Relaxed structures from a DFT study of the hcp Ru(0001) / Si-terminated fluorite CoSi2(111) junction

They can include metastable forms and reference structures, such as a clean host or a free molecule. Learned potentials proposed many of the starting structures, and made any amorphous part.

The stack (Co36Ru80Si72), relaxed in r2SCAN under constraints:
188
Lattice="11.0467 0 0 -5.5233 9.5667 0 0 0 35" pbc="T T F"
Ru 0 1.594 6.5
Ru 2.762 1.594 6.5
Ru 5.523 1.594 6.5
Ru 8.285 1.594 6.5
Ru -1.381 3.986 6.5
Ru 1.381 3.986 6.5
Ru 4.142 3.986 6.5
Ru 6.904 3.986 6.5
Ru -2.762 6.378 6.5
Ru 0 6.378 6.5
Ru 2.762 6.378 6.5
Ru 5.523 6.378 6.5
Ru -4.143 8.769 6.5
Ru -1.381 8.769 6.5
Ru 1.381 8.769 6.5
Ru 4.142 8.769 6.5
Ru 0 0 8.607
Ru 2.762 0 8.607
Ru 5.523 0 8.607
Ru 8.285 0 8.607
Ru -1.381 2.392 8.607
Ru 1.381 2.392 8.607
Ru 4.142 2.392 8.607
Ru 6.904 2.392 8.607
Ru -2.762 4.783 8.607
Ru 0 4.783 8.607
Ru 2.762 4.783 8.607
Ru 5.523 4.783 8.607
Ru -4.143 7.175 8.607
Ru -1.381 7.175 8.607
Ru 1.381 7.175 8.607
Ru 4.143 7.175 8.607
Ru 0.014 1.587 10.716
Ru 2.745 1.586 10.716
Ru 5.502 1.583 10.68
Ru 8.304 1.582 10.681
Ru -1.354 4.003 10.71
Ru 1.38 3.991 10.743
Ru 4.112 4.003 10.709
Ru 6.903 4.01 10.68
Ru -2.762 6.395 10.716
Ru 0.002 6.376 10.743
Ru 2.755 6.376 10.743
Ru 5.521 6.396 10.715
Ru 1.379 8.736 10.71
Ru -4.144 8.769 10.714
Ru -1.397 8.759 10.716
Ru 4.155 8.76 10.716
Ru 6.904 2.392 12.658
Ru -1.378 2.403 12.774
Ru 4.137 2.402 12.774
Ru -2.752 4.782 12.775
Ru 5.51 4.782 12.773
Ru 0.006 9.559 12.775
Ru 2.752 9.557 12.776
Ru 1.379 2.399 12.88
Ru 0.019 4.796 12.89
Ru 2.738 4.797 12.889
Ru -4.144 7.206 12.862
Ru -1.375 7.171 12.881
Ru 1.379 7.151 12.89
Ru 4.135 7.172 12.881
Ru -5.498 9.552 12.863
Ru -2.789 9.552 12.862
Ru 5.555 1.617 14.761
Ru 8.252 1.613 14.761
Ru 4.217 3.942 14.849
Ru 6.901 3.948 14.76
Ru -0.097 1.544 14.885
Ru 2.857 1.543 14.886
Ru -1.46 3.941 14.852
Ru -2.856 6.319 14.885
Ru 5.615 6.318 14.884
Ru -1.378 8.878 14.886
Ru 1.379 8.858 14.853
Ru 4.136 8.88 14.885
Ru 1.382 3.931 15.069
Ru -0.049 6.406 15.07
Ru 2.809 6.404 15.07
Ru -4.145 8.768 15.176
Si 1.379 1.581 16.75
Si -2.082 7.577 16.748
Si 4.835 7.575 16.747
Si -0.333 4.588 16.818
Si 3.096 4.588 16.819
Si 1.381 7.559 16.819
Si 4.924 1.241 16.911
Si 8.883 1.246 16.913
Si 6.908 4.678 16.912
Co 3.07 0.176 17.31
Co 10.737 0.174 17.309
Co 6.901 6.818 17.309
Co 6.904 0.291 17.467
Co 5.09 3.436 17.456
Co 8.722 3.439 17.469
Co 1.38 3.505 17.771
Co -0.416 6.615 17.771
Co 3.174 6.613 17.774
Si -0.464 2.367 18.393
Si 3.226 2.369 18.391
Si 6.905 2.389 18.419
Si -2.321 5.587 18.394
Si 5.082 5.584 18.39
Si -0.478 8.78 18.394
Si 3.238 8.779 18.394
Si -4.143 8.767 18.464
Si 1.377 5.577 18.59
Si 3.203 0.253 19.819
Si 10.605 0.252 19.82
Si 5.072 3.447 19.846
Si 8.737 3.447 19.85
Si 6.904 6.663 19.819
Si 6.904 0.273 19.851
Si 1.38 3.45 20.012
Si -0.463 6.643 20.012
Si 3.222 6.642 20.014
Co -0.492 2.353 20.675
Co 3.252 2.355 20.673
Co 6.903 2.39 20.681
Co -2.348 5.569 20.676
Co 5.108 5.568 20.673
Co -4.143 8.767 20.692
Co -0.476 8.811 20.676
Co 3.237 8.811 20.676
Co 1.379 5.578 20.815
Si 1.38 1.322 21.543
Si -0.504 4.491 21.533
Si 3.263 4.491 21.532
Si -2.306 7.707 21.544
Si 5.067 7.705 21.543
Si 1.38 7.753 21.533
Si 5.083 1.339 21.558
Si 8.722 1.339 21.558
Si 6.903 4.49 21.559
Si -0.458 2.388 23.025
Si 3.224 2.388 23.025
Si 6.907 2.388 23.025
Si -2.299 5.577 23.025
Si 1.383 5.577 23.025
Si 5.066 5.577 23.025
Si -4.14 8.766 23.025
Si -0.458 8.766 23.025
Si 3.224 8.766 23.025
Co 1.383 1.325 23.84
Co 5.066 1.325 23.84
Co 8.748 1.325 23.84
Co -0.458 4.514 23.84
Co 3.224 4.514 23.84
Co 6.907 4.514 23.84
Co -2.299 7.703 23.84
Co 1.383 7.703 23.84
Co 5.066 7.703 23.84
Si 3.224 0.262 24.656
Si 6.907 0.262 24.656
Si 10.589 0.262 24.656
Si 1.383 3.451 24.656
Si 5.066 3.451 24.656
Si 8.748 3.451 24.656
Si -0.458 6.64 24.656
Si 3.224 6.64 24.656
Si 6.907 6.64 24.656
Si 1.383 1.325 26.147
Si 5.066 1.325 26.147
Si 8.748 1.325 26.147
Si -0.458 4.514 26.147
Si 3.224 4.514 26.147
Si 6.907 4.514 26.147
Si -2.299 7.703 26.147
Si 1.383 7.703 26.147
Si 5.066 7.703 26.147
Co 3.224 0.262 26.962
Co 6.907 0.262 26.962
Co 10.589 0.262 26.962
Co 1.383 3.451 26.962
Co 5.066 3.451 26.962
Co 8.748 3.451 26.962
Co -0.458 6.64 26.962
Co 3.224 6.64 26.962
Co 6.907 6.64 26.962
Si -0.458 2.388 27.778
Si 3.224 2.388 27.778
Si 6.907 2.388 27.778
Si -2.299 5.577 27.778
Si 1.383 5.577 27.778
Si 5.066 5.577 27.778
Si -4.14 8.766 27.778
Si -0.458 8.766 27.778
Si 3.224 8.766 27.778

The stack (Co36Ru80Si72), relaxed in r2SCAN under constraints:
188
Lattice="11.0467 0 0 -5.5233 9.5667 0 0 0 35" pbc="T T F"
Ru 0 1.594 6.5
Ru 2.762 1.594 6.5
Ru 5.523 1.594 6.5
Ru 8.285 1.594 6.5
Ru -1.381 3.986 6.5
Ru 1.381 3.986 6.5
Ru 4.142 3.986 6.5
Ru 6.904 3.986 6.5
Ru -2.762 6.378 6.5
Ru 0 6.378 6.5
Ru 2.762 6.378 6.5
Ru 5.523 6.378 6.5
Ru -4.143 8.769 6.5
Ru -1.381 8.769 6.5
Ru 1.381 8.769 6.5
Ru 4.142 8.769 6.5
Ru 0 0 8.607
Ru 2.762 0 8.607
Ru 5.523 0 8.607
Ru 8.285 0 8.607
Ru -1.381 2.392 8.607
Ru 1.381 2.392 8.607
Ru 4.142 2.392 8.607
Ru 6.904 2.392 8.607
Ru -2.762 4.783 8.607
Ru 0 4.783 8.607
Ru 2.762 4.783 8.607
Ru 5.523 4.783 8.607
Ru -4.143 7.175 8.607
Ru -1.381 7.175 8.607
Ru 1.381 7.175 8.607
Ru 4.143 7.175 8.607
Ru -0.001 1.595 10.713
Ru 2.747 1.584 10.716
Ru 5.522 1.562 10.71
Ru 8.297 1.585 10.716
Ru -1.367 3.979 10.716
Ru 1.364 3.978 10.716
Ru 4.122 3.974 10.68
Ru 6.924 3.973 10.681
Ru -2.735 6.394 10.71
Ru -0.001 6.383 10.743
Ru 2.731 6.395 10.709
Ru 5.523 6.401 10.681
Ru -4.142 8.787 10.716
Ru -1.379 8.767 10.744
Ru 1.374 8.768 10.743
Ru 4.14 8.788 10.715
Ru 5.524 4.783 12.658
Ru 4.15 2.384 12.776
Ru 6.895 2.383 12.778
Ru -2.759 4.795 12.777
Ru 2.756 4.794 12.773
Ru -4.132 7.173 12.775
Ru 4.13 7.175 12.772
Ru -0.002 0.031 12.861
Ru -1.356 2.378 12.864
Ru 1.354 2.378 12.861
Ru -0.001 4.792 12.881
Ru -1.362 7.189 12.891
Ru 1.356 7.19 12.887
Ru -0.003 9.543 12.892
Ru -2.756 9.564 12.881
Ru 2.754 9.564 12.881
Ru 4.173 4.012 14.76
Ru 6.872 4.004 14.764
Ru 2.837 6.334 14.846
Ru 5.516 6.339 14.758
Ru 2.765 1.705 14.884
Ru 5.522 1.684 14.856
Ru 8.28 1.704 14.887
Ru -1.476 3.936 14.887
Ru 1.475 3.935 14.885
Ru -2.842 6.333 14.854
Ru -4.238 8.709 14.884
Ru 4.234 8.71 14.883
Ru 0.002 6.322 15.067
Ru -1.431 8.799 15.075
Ru 1.43 8.796 15.07
Ru -0.001 1.593 15.17
Si 2.08 0.389 16.742
Si 8.986 0.396 16.749
Si 5.532 0.379 16.82
Si 0.004 3.961 16.753
Si -1.706 6.974 16.818
Si 1.72 6.975 16.817
Si 3.555 3.619 16.91
Si 7.507 3.634 16.914
Si 5.542 7.066 16.912
Co 1.698 2.557 17.309
Co 9.361 2.56 17.31
Co 5.532 9.207 17.308
Co 3.719 5.82 17.446
Co 5.532 2.674 17.474
Co 7.351 5.825 17.474
Co 0.009 5.888 17.77
Co -1.785 8.998 17.776
Co 1.802 8.998 17.775
Si 3.673 1.596 18.398
Si 7.39 1.597 18.396
Si -1.836 4.752 18.395
Si 1.855 4.753 18.388
Si 5.531 4.774 18.419
Si -3.693 7.974 18.398
Si 3.712 7.969 18.388
Si 0.006 1.588 18.465
Si 0.008 7.959 18.593
Si 1.831 2.637 19.819
Si 9.232 2.638 19.823
Si 3.699 5.832 19.844
Si 5.532 9.049 19.82
Si 5.532 2.658 19.854
Si 7.364 5.833 19.853
Si 0.008 5.834 20.012
Si -1.834 9.027 20.016
Si 1.851 9.027 20.015
Co 0.008 1.586 20.693
Co 3.675 1.63 20.678
Co 7.388 1.629 20.678
Co -1.864 4.739 20.677
Co 1.881 4.739 20.672
Co 5.529 4.776 20.681
Co -3.721 7.955 20.678
Co 3.737 7.953 20.672
Co 0.008 7.961 20.817
Si 1.844 0.526 21.546
Si 9.219 0.523 21.545
Si 5.531 0.57 21.534
Si 0.009 3.708 21.545
Si -1.876 6.876 21.534
Si 1.893 6.875 21.533
Si 3.711 3.724 21.56
Si 7.349 3.724 21.559
Si 5.531 6.876 21.56
Si 0.011 1.584 23.026
Si 3.693 1.584 23.026
Si 7.376 1.584 23.026
Si -1.83 4.773 23.026
Si 1.852 4.773 23.026
Si 5.535 4.773 23.026
Si -3.671 7.962 23.026
Si 0.011 7.962 23.026
Si 3.693 7.962 23.026
Co 1.852 0.521 23.841
Co 5.535 0.521 23.841
Co 9.217 0.521 23.841
Co 0.011 3.71 23.841
Co 3.693 3.71 23.841
Co 7.376 3.71 23.841
Co -1.83 6.899 23.841
Co 1.852 6.899 23.841
Co 5.535 6.899 23.841
Si 1.852 2.647 24.657
Si 5.535 2.647 24.657
Si 9.217 2.647 24.657
Si 0.011 5.836 24.657
Si 3.693 5.836 24.657
Si 7.376 5.836 24.657
Si -1.83 9.025 24.657
Si 1.852 9.025 24.657
Si 5.535 9.025 24.657
Si 1.852 0.521 26.148
Si 5.535 0.521 26.148
Si 9.217 0.521 26.148
Si 0.011 3.71 26.148
Si 3.693 3.71 26.148
Si 7.376 3.71 26.148
Si -1.83 6.899 26.148
Si 1.852 6.899 26.148
Si 5.535 6.899 26.148
Co 1.852 2.647 26.964
Co 5.535 2.647 26.964
Co 9.217 2.647 26.964
Co 0.011 5.836 26.964
Co 3.693 5.836 26.964
Co 7.376 5.836 26.964
Co -1.83 9.025 26.964
Co 1.852 9.025 26.964
Co 5.535 9.025 26.964
Si 0.011 1.584 27.779
Si 3.693 1.584 27.779
Si 7.376 1.584 27.779
Si -1.83 4.773 27.779
Si 1.852 4.773 27.779
Si 5.535 4.773 27.779
Si -3.671 7.962 27.779
Si 0.011 7.962 27.779
Si 3.693 7.962 27.779

The stack (Co36Ru80Si72), relaxed in r2SCAN under constraints:
188
Lattice="11.0467 0 0 -5.5233 9.5667 0 0 0 35" pbc="T T F"
Ru 0 1.594 6.5
Ru 2.762 1.594 6.5
Ru 5.523 1.594 6.5
Ru 8.285 1.594 6.5
Ru -1.381 3.986 6.5
Ru 1.381 3.986 6.5
Ru 4.142 3.986 6.5
Ru 6.904 3.986 6.5
Ru -2.762 6.378 6.5
Ru 0 6.378 6.5
Ru 2.762 6.378 6.5
Ru 5.523 6.378 6.5
Ru -4.143 8.769 6.5
Ru -1.381 8.769 6.5
Ru 1.381 8.769 6.5
Ru 4.142 8.769 6.5
Ru 0 0 8.607
Ru 2.762 0 8.607
Ru 5.523 0 8.607
Ru 8.285 0 8.607
Ru -1.381 2.392 8.607
Ru 1.381 2.392 8.607
Ru 4.142 2.392 8.607
Ru 6.904 2.392 8.607
Ru -2.762 4.783 8.607
Ru 0 4.783 8.607
Ru 2.762 4.783 8.607
Ru 5.523 4.783 8.607
Ru -4.143 7.175 8.607
Ru -1.381 7.175 8.607
Ru 1.381 7.175 8.607
Ru 4.143 7.175 8.607
Ru -0.003 1.584 10.726
Ru 2.727 1.589 10.695
Ru 5.523 1.594 10.667
Ru 8.312 1.589 10.699
Ru -1.367 3.993 10.741
Ru 1.363 3.996 10.735
Ru 4.129 4.018 10.696
Ru 6.917 4.015 10.698
Ru -2.769 6.381 10.727
Ru -0.001 6.361 10.741
Ru 2.768 6.384 10.726
Ru 5.519 6.407 10.713
Ru -1.4 8.743 10.698
Ru 1.398 8.746 10.699
Ru -4.17 8.757 10.713
Ru 4.16 8.759 10.716
Ru 4.127 2.4 12.686
Ru 6.912 2.403 12.703
Ru -0.005 9.554 12.703
Ru 1.368 2.415 12.844
Ru 2.734 4.783 12.844
Ru 5.523 4.824 12.775
Ru -2.797 9.546 12.774
Ru 2.792 9.549 12.791
Ru -1.371 2.406 12.857
Ru -2.737 4.784 12.851
Ru 0.001 4.782 12.923
Ru -1.37 7.153 12.85
Ru 1.372 7.157 12.858
Ru 4.157 7.197 12.927
Ru 6.889 7.184 12.916
Ru 5.512 9.543 12.927
Ru 5.509 1.602 14.666
Ru 2.856 1.545 14.781
Ru 8.17 1.551 14.799
Ru 4.231 3.929 14.781
Ru 6.811 3.928 14.791
Ru -1.376 8.878 14.789
Ru 1.36 8.89 14.798
Ru 0.026 1.564 14.94
Ru -2.781 6.387 14.943
Ru 2.8 6.369 14.94
Ru 1.488 3.924 15.05
Ru 5.523 6.333 15.025
Ru -4.104 8.79 15.028
Ru -1.463 3.932 15.064
Ru 0.004 6.475 15.065
Ru 4.072 8.809 15.127
Si 1.761 1.769 16.799
Si 9.379 1.823 16.754
Si 0.038 4.76 16.777
Si 3.496 4.767 16.801
Si 7.651 4.761 16.78
Si -1.675 7.732 16.777
Si 1.729 7.707 16.753
Si 5.626 1.535 16.926
Si 5.569 7.946 16.854
Co 7.549 0.424 17.273
Co 3.676 0.473 17.317
Co 5.57 3.752 17.326
Co 0.022 0.496 17.401
Co -3.654 6.896 17.425
Co 3.724 6.911 17.401
Co 1.813 3.738 17.775
Co -1.727 3.751 17.789
Co 0.032 6.792 17.79
Si 3.725 2.631 18.344
Si 7.428 2.622 18.342
Si 0.061 8.996 18.341
Si 5.559 5.816 18.361
Si -3.638 9.022 18.363
Si 3.745 9 18.402
Si 0.04 2.578 18.506
Si -1.861 5.857 18.516
Si 1.933 5.851 18.507
Si 0.048 0.487 19.842
Si 3.726 0.501 19.776
Si 7.433 0.492 19.78
Si 5.572 3.699 19.777
Si -3.662 6.9 19.843
Si 3.747 6.891 19.842
Si -1.798 3.695 20.017
Si 1.893 3.691 20.008
Si 0.044 6.885 20.018
Co 3.775 2.604 20.633
Co 7.367 2.596 20.628
Co 5.567 5.812 20.638
Co -3.631 9.017 20.638
Co 0.054 9.064 20.627
Co 0.047 2.588 20.748
Co 1.927 5.842 20.749
Co 3.733 9.007 20.655
Co -1.839 5.846 20.755
Si 1.928 1.555 21.526
Si 9.215 1.551 21.527
Si 3.762 4.728 21.525
Si 7.372 4.726 21.522
Si 0.047 4.758 21.53
Si 5.576 7.943 21.523
Si -1.787 7.996 21.522
Si 1.884 7.987 21.527
Si 5.569 1.568 21.555
Si 0.052 2.629 23.008
Si 3.734 2.629 23.008
Si 7.416 2.629 23.008
Si -1.79 5.818 23.008
Si 1.893 5.818 23.008
Si 5.575 5.818 23.008
Si -3.631 9.007 23.008
Si 0.052 9.007 23.008
Si 3.734 9.007 23.008
Co 1.893 1.566 23.823
Co 5.575 1.566 23.823
Co 9.257 1.566 23.823
Co 0.052 4.755 23.823
Co 3.734 4.755 23.823
Co 7.416 4.755 23.823
Co -1.79 7.944 23.823
Co 1.893 7.944 23.823
Co 5.575 7.944 23.823
Si 0.052 0.503 24.639
Si 3.734 0.503 24.639
Si 7.416 0.503 24.639
Si -1.79 3.692 24.639
Si 1.893 3.692 24.639
Si 5.575 3.692 24.639
Si -3.631 6.881 24.639
Si 0.052 6.881 24.639
Si 3.734 6.881 24.639
Si 1.893 1.566 26.13
Si 5.575 1.566 26.13
Si 9.257 1.566 26.13
Si 0.052 4.755 26.13
Si 3.734 4.755 26.13
Si 7.416 4.755 26.13
Si -1.79 7.944 26.13
Si 1.893 7.944 26.13
Si 5.575 7.944 26.13
Co 0.052 0.503 26.945
Co 3.734 0.503 26.945
Co 7.416 0.503 26.945
Co -1.79 3.692 26.945
Co 1.893 3.692 26.945
Co 5.575 3.692 26.945
Co -3.631 6.881 26.945
Co 0.052 6.881 26.945
Co 3.734 6.881 26.945
Si 0.052 2.629 27.761
Si 3.734 2.629 27.761
Si 7.416 2.629 27.761
Si -1.79 5.818 27.761
Si 1.893 5.818 27.761
Si 5.575 5.818 27.761
Si -3.631 9.007 27.761
Si 0.052 9.007 27.761
Si 3.734 9.007 27.761

The stack (Co36Ru80Si72), relaxed in r2SCAN under constraints:
188
Lattice="11.0467 0 0 -5.5233 9.5667 0 0 0 35" pbc="T T F"
Ru 0 1.594 6.5
Ru 2.762 1.594 6.5
Ru 5.523 1.594 6.5
Ru 8.285 1.594 6.5
Ru -1.381 3.986 6.5
Ru 1.381 3.986 6.5
Ru 4.142 3.986 6.5
Ru 6.904 3.986 6.5
Ru -2.762 6.378 6.5
Ru 0 6.378 6.5
Ru 2.762 6.378 6.5
Ru 5.523 6.378 6.5
Ru -4.143 8.769 6.5
Ru -1.381 8.769 6.5
Ru 1.381 8.769 6.5
Ru 4.142 8.769 6.5
Ru 0 0 8.607
Ru 2.762 0 8.607
Ru 5.523 0 8.607
Ru 8.285 0 8.607
Ru -1.381 2.392 8.607
Ru 1.381 2.392 8.607
Ru 4.142 2.392 8.607
Ru 6.904 2.392 8.607
Ru -2.762 4.783 8.607
Ru 0 4.783 8.607
Ru 2.762 4.783 8.607
Ru 5.523 4.783 8.607
Ru -4.143 7.175 8.607
Ru -1.381 7.175 8.607
Ru 1.381 7.175 8.607
Ru 4.143 7.175 8.607
Ru -0.003 1.613 10.715
Ru 2.761 1.613 10.716
Ru 5.524 1.593 10.743
Ru 8.279 1.593 10.742
Ru -1.368 3.977 10.715
Ru 1.379 3.987 10.714
Ru 4.126 3.977 10.715
Ru 6.902 3.954 10.708
Ru -2.743 6.367 10.68
Ru 0.013 6.371 10.715
Ru 2.744 6.371 10.715
Ru 5.501 6.368 10.679
Ru -4.144 8.795 10.68
Ru -1.355 8.787 10.709
Ru 1.379 8.775 10.743
Ru 4.112 8.788 10.709
Ru -4.144 7.178 12.656
Ru 2.771 0.001 12.776
Ru 11.033 0.001 12.775
Ru 5.528 4.777 12.771
Ru 8.275 4.776 12.772
Ru -1.379 7.189 12.774
Ru 4.137 7.189 12.773
Ru 5.542 0.014 12.889
Ru 8.26 0.015 12.888
Ru 1.378 2.424 12.863
Ru 4.147 2.39 12.88
Ru 6.901 2.369 12.887
Ru 9.657 2.391 12.88
Ru 0.024 4.77 12.861
Ru 2.733 4.771 12.86
Ru 1.379 7.185 12.879
Ru 6.901 4.078 14.846
Ru -2.798 6.396 14.757
Ru 5.556 6.4 14.757
Ru -4.147 8.734 14.761
Ru 4.216 8.728 14.85
Ru 0.089 1.539 14.886
Ru 2.667 1.54 14.886
Ru -1.389 4.1 14.882
Ru 4.144 4.098 14.883
Ru -0.1 6.331 14.882
Ru 2.857 6.33 14.883
Ru -1.461 8.727 14.853
Ru 5.474 1.628 15.067
Ru 8.33 1.626 15.065
Ru 1.381 8.717 15.07
Ru 1.377 3.99 15.178
Si -0.68 2.81 16.748
Si 3.437 2.809 16.748
Si 1.379 6.387 16.744
Si 6.904 2.79 16.816
Si -0.334 9.387 16.815
Si 3.096 9.387 16.817
Si 4.92 6.048 16.908
Si -2.161 6.054 16.91
Si -4.139 9.476 16.909
Co 1.379 2.047 17.309
Co -0.31 4.978 17.304
Co 3.068 4.977 17.305
Co 6.903 5.093 17.453
Co -2.324 8.242 17.469
Co 5.089 8.238 17.456
Co 5.107 1.85 17.765
Co 8.699 1.848 17.766
Co 1.38 8.308 17.77
Si -0.441 0.819 18.387
Si 3.202 0.822 18.391
Si -2.286 4.015 18.386
Si 5.046 4.015 18.386
Si -4.143 7.191 18.413
Si -0.463 7.171 18.391
Si 3.224 7.171 18.387
Si 1.379 4.002 18.457
Si 6.902 0.815 18.584
Si 1.38 1.899 19.815
Si -0.443 5.056 19.814
Si 3.202 5.056 19.813
Si 6.903 5.077 19.841
Si -2.311 8.251 19.848
Si 5.071 8.25 19.843
Si 5.059 1.88 20.006
Si 8.745 1.88 20.007
Si 1.379 8.255 20.01
Co -0.416 0.806 20.668
Co 3.175 0.807 20.672
Co -2.288 4.049 20.668
Co 1.379 4.004 20.685
Co 5.047 4.05 20.668
Co -4.145 7.192 20.675
Co -0.493 7.157 20.671
Co 3.251 7.159 20.668
Co 6.902 0.817 20.808
Si -0.458 2.944 21.536
Si 3.216 2.946 21.537
Si 6.903 2.992 21.526
Si 1.379 6.126 21.537
Si -0.504 9.296 21.526
Si 3.262 9.296 21.526
Si -2.326 6.143 21.552
Si 5.082 6.144 21.552
Si -4.144 9.294 21.551
Si -0.459 0.817 23.017
Si 3.223 0.817 23.017
Si 6.905 0.817 23.017
Si -2.3 4.006 23.017
Si 1.382 4.006 23.017
Si 5.064 4.006 23.017
Si -4.142 7.195 23.017
Si -0.459 7.195 23.017
Si 3.223 7.195 23.017
Co -0.459 2.943 23.833
Co 3.223 2.943 23.833
Co 6.905 2.943 23.833
Co -2.3 6.132 23.833
Co 1.382 6.132 23.833
Co 5.064 6.132 23.833
Co -4.142 9.32 23.833
Co -0.459 9.32 23.833
Co 3.223 9.32 23.833
Si 1.382 1.88 24.648
Si 5.064 1.88 24.648
Si 8.746 1.88 24.648
Si -0.459 5.069 24.648
Si 3.223 5.069 24.648
Si 6.905 5.069 24.648
Si -2.3 8.258 24.648
Si 1.382 8.258 24.648
Si 5.064 8.258 24.648
Si -0.459 2.943 26.139
Si 3.223 2.943 26.139
Si 6.905 2.943 26.139
Si -2.3 6.132 26.139
Si 1.382 6.132 26.139
Si 5.064 6.132 26.139
Si -4.142 9.32 26.139
Si -0.459 9.32 26.139
Si 3.223 9.32 26.139
Co 1.382 1.88 26.955
Co 5.064 1.88 26.955
Co 8.746 1.88 26.955
Co -0.459 5.069 26.955
Co 3.223 5.069 26.955
Co 6.905 5.069 26.955
Co -2.3 8.258 26.955
Co 1.382 8.258 26.955
Co 5.064 8.258 26.955
Si -0.459 0.817 27.771
Si 3.223 0.817 27.771
Si 6.905 0.817 27.771
Si -2.3 4.006 27.771
Si 1.382 4.006 27.771
Si 5.064 4.006 27.771
Si -4.142 7.195 27.771
Si -0.459 7.195 27.771
Si 3.223 7.195 27.771
